Relaxed structures: P42/nmc HfO2(001) on R-3m CdCN2(01-12)

3 cells of HfO2(001) on 2 of CdCN2(01-12), with [100] along [2-1-10]; the film is strained by −0.9% and −1.4% in the plane and +0.7% along its normal. The learned potential PET-MAD placed the film on the substrate, for up to three pairs of terminations. DFT then relaxed up to 6 Å on each side of the interface, with the rest of the substrate held and the rest of the film rigid, and the same atoms of each slab alone.

The interface (14 C, 14 Cd, 21 Hf, 28 N and 42 O atoms), relaxed in r2SCAN+rVV10:
119
Lattice="3.5329 0 0 0 10.5452 0 0 0 50.4" pbc="T T F"
N 1.77 1.879 6.72
N 1.77 7.151 6.72
C 1.769 0.704 7.032
C 1.769 5.977 7.032
Cd 0.003 3.27 7.119
Cd 0.003 8.543 7.119
N 1.769 4.783 7.369
N 1.769 10.055 7.369
N 3.532 3.132 9.471
N 3.532 8.405 9.471
Cd 1.765 4.621 9.808
Cd 1.765 9.894 9.808
C 0 1.978 9.879
C 0 7.251 9.879
N 0.001 0.822 10.286
N 0.001 6.094 10.286
N 1.766 4.309 12.169
N 1.766 9.581 12.169
Cd 0 0.538 12.644
C 1.766 3.175 12.644
Cd 0 5.811 12.644
C 1.766 8.447 12.644
N 1.766 2.04 13.12
N 1.766 7.313 13.12
N 0 0.22 14.99
N 0 5.492 14.99
Cd 1.766 1.722 15.466
C 0 4.358 15.466
Cd 1.766 6.994 15.466
C 0 9.631 15.466
N 0 3.224 15.941
N 0 8.496 15.941
N 1.766 1.403 17.811
N 1.766 6.676 17.811
C 1.766 0.269 18.287
Cd 0 2.905 18.287
C 1.766 5.542 18.287
Cd 0 8.178 18.287
N 1.766 4.407 18.763
N 1.766 9.68 18.763
N 3.532 2.625 20.632
N 0.005 7.844 20.614
C 0.011 1.468 21.049
Cd 1.761 4.108 21.118
C 3.528 6.743 21.149
Cd 1.782 9.35 21.088
N 0.02 0.316 21.465
N 3.519 5.632 21.677
N 1.788 9.024 23.387
N 1.765 3.798 23.462
Cd 0.06 0.057 23.811
C 1.816 2.617 23.836
Cd 3.525 5.224 23.944
C 1.644 8.014 24.075
N 1.864 1.467 24.231
N 1.485 7.034 24.788
O 3.494 9.78 25.962
O 0.224 2.79 26.068
O 3.243 5.503 26.111
Hf 1.46 6.095 26.889
Hf 2.021 2.678 26.967
Hf 1.724 9.681 26.966
O 1.701 7.885 27.805
O 1.725 0.891 27.891
O 1.702 4.382 28.007
O 0.027 6.173 28.603
O 3.52 9.655 28.575
O 3.425 2.622 28.681
Hf 0.139 0.873 29.613
Hf 0.136 4.403 29.605
Hf 0.154 7.904 29.602
O 1.896 0.847 30.616
O 1.906 7.92 30.585
O 1.888 4.404 30.657
O 0.143 2.607 31.201
O 0.138 6.184 31.188
O 0.141 9.651 31.189
Hf 1.908 2.635 32.217
Hf 1.908 6.15 32.217
Hf 1.908 9.665 32.217
O 1.908 0.877 33.268
O 1.908 4.392 33.268
O 1.908 7.907 33.268
O 0.141 2.635 33.764
O 0.141 6.15 33.764
O 0.141 9.665 33.764
Hf 0.141 0.877 34.814
Hf 0.141 4.392 34.814
Hf 0.141 7.907 34.814
O 1.908 0.877 35.859
O 1.908 4.392 35.859
O 1.908 7.907 35.859
O 0.141 2.635 36.36
O 0.141 6.15 36.36
O 0.141 9.665 36.36
Hf 1.908 2.635 37.404
Hf 1.908 6.15 37.404
Hf 1.908 9.665 37.404
O 1.909 0.877 38.433
O 1.909 4.392 38.433
O 1.909 7.907 38.433
O 0.139 2.635 39.016
O 0.139 6.15 39.016
O 0.139 9.665 39.016
Hf 0.121 0.878 40.032
Hf 0.121 4.393 40.032
Hf 0.121 7.908 40.032
O 1.89 0.882 41.017
O 1.89 4.397 41.017
O 1.89 7.912 41.017
O 0.123 2.642 41.729
O 0.123 6.157 41.729
O 0.123 9.672 41.729
Hf 1.889 2.64 42.679
Hf 1.889 6.155 42.679
Hf 1.889 9.67 42.679
O 1.884 0.883 43.645
O 1.884 4.398 43.645
O 1.884 7.913 43.645

The strained slab of P42/nmc HfO2(001) alone (21 Hf and 42 O atoms), relaxed in r2SCAN+rVV10:
63
Lattice="3.5329 0 0 0 10.5452 0 0 0 32" pbc="T T F"
O 0.192 2.646 7.203
O 3.005 6.06 7.154
O 3.001 9.778 7.154
Hf 1.988 2.645 8.144
Hf 1.208 6.113 8.085
Hf 1.205 9.724 8.085
O 1.442 7.919 8.933
O 1.539 0.908 9.072
O 1.541 4.383 9.071
O 3.267 2.646 9.906
O 3.436 6.153 9.858
O 3.435 9.684 9.858
Hf 0.156 0.891 10.838
Hf 0.155 4.399 10.837
Hf 0.178 7.918 10.811
O 1.905 0.881 11.848
O 1.905 4.419 11.847
O 1.92 7.923 11.794
O 0.164 2.65 12.416
O 0.16 6.18 12.416
O 0.16 9.667 12.416
Hf 1.928 2.643 13.436
Hf 1.928 6.158 13.436
Hf 1.928 9.673 13.436
O 1.928 0.886 14.487
O 1.928 4.401 14.487
O 1.928 7.916 14.487
O 0.161 2.643 14.983
O 0.161 6.158 14.983
O 0.161 9.673 14.983
Hf 0.161 0.886 16.034
Hf 0.161 4.401 16.034
Hf 0.161 7.916 16.034
O 1.928 0.885 17.078
O 1.928 4.401 17.078
O 1.928 7.916 17.078
O 0.161 2.643 17.579
O 0.161 6.158 17.579
O 0.161 9.673 17.579
Hf 1.928 2.643 18.623
Hf 1.928 6.158 18.623
Hf 1.928 9.673 18.623
O 1.929 0.886 19.652
O 1.929 4.401 19.652
O 1.929 7.916 19.652
O 0.158 2.644 20.235
O 0.158 6.159 20.235
O 0.158 9.674 20.235
Hf 0.141 0.886 21.251
Hf 0.141 4.401 21.251
Hf 0.141 7.916 21.251
O 1.91 0.891 22.236
O 1.91 4.406 22.236
O 1.91 7.921 22.236
O 0.143 2.65 22.948
O 0.143 6.165 22.948
O 0.143 9.68 22.948
Hf 1.909 2.649 23.898
Hf 1.909 6.164 23.898
Hf 1.909 9.679 23.898
O 1.904 0.892 24.864
O 1.904 4.407 24.864
O 1.904 7.922 24.864
